Relaxed point defects in BaAsS3 (P21/c)

Each is one defect in a periodic cell, named by the atoms that it adds and removes. Nearby atoms may have rearranged, and its site needn't be the most stable one. Unless it was free, the lattice is the bulk crystal's, which may come from another functional.

One interstitial H atom (As12Ba12HS36, charge +1), loosely relaxed in r2SCAN+rVV10:
61
Lattice="1.7887 7.792 -7.0416 9.304 -7.792 0.0019 -7.5153 -7.792 -7.0435" pbc="T T T"
S -0.502 -4.578 -13.508
S -4.474 -2.583 -12.514
S 1.449 -6.42 -12.069
S 0.368 -1.768 -11.791
S -2.567 -0.688 -11.073
As 4.507 -7.849 -10.682
Ba -2.008 -3.932 -10.557
Ba 2.649 -11.642 -10.495
As 0.824 -7.88 -10.506
Ba 2.464 -3.728 -10.523
As 0.776 -0.052 -10.478
S -1.395 -7.12 -10.023
S -1.445 0.687 -9.96
S 4.85 -5.811 -9.689
S -4.413 -5.892 -9.413
S 3.942 -1.26 -9.03
S 3.975 -9.018 -8.906
S 0.526 -5.324 -8.543
S 0.515 2.521 -8.549
H 4.509 -6.129 -8.407
S -0.495 -9.856 -8.254
S -0.382 -2.094 -8.241
S 8.865 -2.031 -8.234
S 5.837 -3.227 -7.673
S -3.457 -3.236 -7.554
As 3.611 -3.934 -7.159
Ba -2.906 -7.788 -7.093
Ba 6.458 0.01 -7.069
As 3.653 3.774 -7.09
As 3.62 -11.82 -7.032
As -0.097 -11.605 -6.99
As -0.052 -3.856 -6.971
Ba -2.71 -0.083 -6.956
Ba 1.782 -0.03 -6.984
Ba 11.065 -0.021 -7.046
As -0.102 3.991 -6.983
Ba 1.63 -7.901 -6.933
S 6.978 -4.576 -6.561
S -2.283 -4.59 -6.498
S 4.016 -5.861 -6.17
S 4.041 1.983 -5.901
S -5.269 -5.823 -5.844
S 3.086 -2.632 -5.455
S 3.045 -10.409 -5.41
S -0.404 -6.376 -4.99
S -0.365 1.396 -5.038
S -1.263 -1.857 -4.694
S 7.972 -1.855 -4.715
S 4.97 -8.467 -4.097
S 4.96 -0.667 -4.074
As 2.768 -7.654 -3.615
Ba -3.651 -3.851 -3.561
Ba 5.579 -3.895 -3.565
As 2.746 0.102 -3.572
As -0.95 -0.063 -3.455
Ba 0.883 -3.87 -3.44
S 6.134 -7.115 -3.012
S 3.196 -5.858 -2.446
S 2.176 -1.326 -1.954
S 8.012 -5.268 -1.528
S 4.064 -3.241 -0.526

One interstitial H atom (As12Ba12HS36, charge -1), relaxed in r2SCAN+rVV10:
61
Lattice="1.7887 7.792 -7.0416 9.304 -7.792 0.0019 -7.5153 -7.792 -7.0435" pbc="T T T"
S -0.51 -4.618 -13.639
S -4.407 -2.445 -12.654
S 1.4 -6.446 -12.102
S 0.434 -1.883 -11.709
S -2.542 -0.662 -11.12
As 4.534 -7.672 -10.671
Ba -1.955 -3.877 -10.594
As 0.801 -7.887 -10.505
Ba 2.663 -3.915 -10.494
As 0.834 -0.086 -10.515
S -1.422 -7.112 -10.063
S -1.385 0.656 -9.996
S -4.369 -5.904 -9.434
S 4.947 -5.901 -9.436
S 3.899 -9.098 -9.084
S 3.908 -1.348 -9.025
S 0.446 -5.187 -8.659
S 0.53 2.526 -8.62
S 1.053 -12.684 -8.295
S -0.506 -9.674 -8.157
S 8.82 -2.052 -8.238
S -0.414 -1.98 -8.197
S 5.864 -3.221 -7.645
S -3.45 -3.116 -7.595
As 3.446 -11.925 -7.365
Ba 1.788 -7.622 -7.162
As 3.622 3.825 -7.174
As 3.681 -3.997 -7.095
Ba 6.448 0.01 -7.108
Ba -2.922 -7.76 -7.039
As -0.06 -3.763 -6.991
Ba -2.802 -0.004 -6.989
Ba 1.773 -0.009 -6.992
As -0.082 3.973 -7.024
As 0.023 -11.328 -6.821
S -2.296 -4.482 -6.575
S 7.023 -4.559 -6.528
S 2.454 -10.453 -5.952
S 4.088 -5.772 -5.876
S -5.384 -5.734 -5.94
S 3.949 2.081 -5.894
S 3.12 -2.567 -5.481
H 4.015 -9.481 -5.097
S -0.428 -6.427 -5.088
S -0.413 1.406 -5.103
S 7.962 -1.891 -4.674
S -1.294 -1.832 -4.644
S 4.778 -8.687 -4.249
S 4.949 -0.69 -4.098
Ba 1.038 3.901 -3.753
As 2.701 -7.753 -3.642
Ba -3.597 -3.959 -3.565
As 2.738 0.076 -3.572
Ba 0.932 -3.878 -3.534
Ba 5.665 -3.991 -3.41
As -0.906 0.009 -3.392
S 6.497 -6.946 -2.605
S 3.175 -5.977 -2.431
S 2.2 -1.317 -1.933
S 4.058 -3.26 -0.59
Ba 9.185 -7.772 -0.073

One interstitial H atom (As12Ba12HS36, atomic moments summing to 0.7 μB), loosely relaxed in r2SCAN+rVV10:
61
Lattice="1.7887 7.792 -7.0416 9.304 -7.792 0.0019 -7.5153 -7.792 -7.0435" pbc="T T T"
S -0.491 -4.606 -13.637
S -4.388 -2.536 -12.59
S 1.411 -6.436 -12.125
S 0.429 -1.879 -11.729
S -2.545 -0.669 -11.114
As 4.538 -7.687 -10.66
Ba -1.974 -3.886 -10.59
Ba -1.911 3.846 -10.555
As 0.803 -7.868 -10.532
Ba 2.649 -3.901 -10.515
As 0.827 -0.086 -10.525
S -1.42 -7.109 -10.069
S -1.389 0.662 -10.006
S -4.384 -5.9 -9.455
S 4.923 -5.904 -9.441
S 3.914 -9.105 -9.058
S 3.912 -1.339 -9.049
S 0.439 -5.191 -8.606
S 0.518 2.548 -8.621
S 0.909 -12.86 -8.357
S -0.49 -9.762 -8.222
S -0.472 -1.976 -8.198
S 8.843 -2.039 -8.246
S -3.49 -3.163 -7.578
S 5.849 -3.213 -7.629
As 3.565 -11.923 -7.272
As 3.661 3.79 -7.154
Ba -2.894 -7.775 -7.061
Ba 1.761 -7.7 -7.13
As 3.649 -3.998 -7.133
Ba 1.799 0.003 -7.06
Ba 6.436 -0.003 -7.142
Ba 6.454 -7.772 -7.029
As -0.11 -3.751 -6.977
Ba 11.046 -0.062 -7.038
As -0.079 3.99 -7.019
As -0.075 -11.43 -6.879
S 7.017 -4.557 -6.53
S -2.327 -4.505 -6.505
S -5.305 -5.795 -5.93
S 4.04 -5.772 -5.913
S 4.031 2.021 -5.925
S 2.691 -10.458 -5.807
S 3.055 -2.564 -5.527
S -0.368 1.397 -5.155
S -0.426 -6.432 -5.094
H 4.175 -9.45 -4.96
S 7.963 -1.865 -4.707
S -1.385 -1.78 -4.632
S 4.831 -8.557 -4.121
S 4.948 -0.653 -4.138
Ba 0.959 3.921 -3.67
As 2.711 -7.712 -3.636
Ba 5.51 -3.862 -3.562
As 2.737 0.085 -3.591
Ba 0.88 -3.861 -3.543
As -0.82 0.02 -3.451
S 6.601 -6.77 -2.584
S 3.139 -5.92 -2.431
S 2.223 -1.344 -1.962
S 4.078 -3.241 -0.61
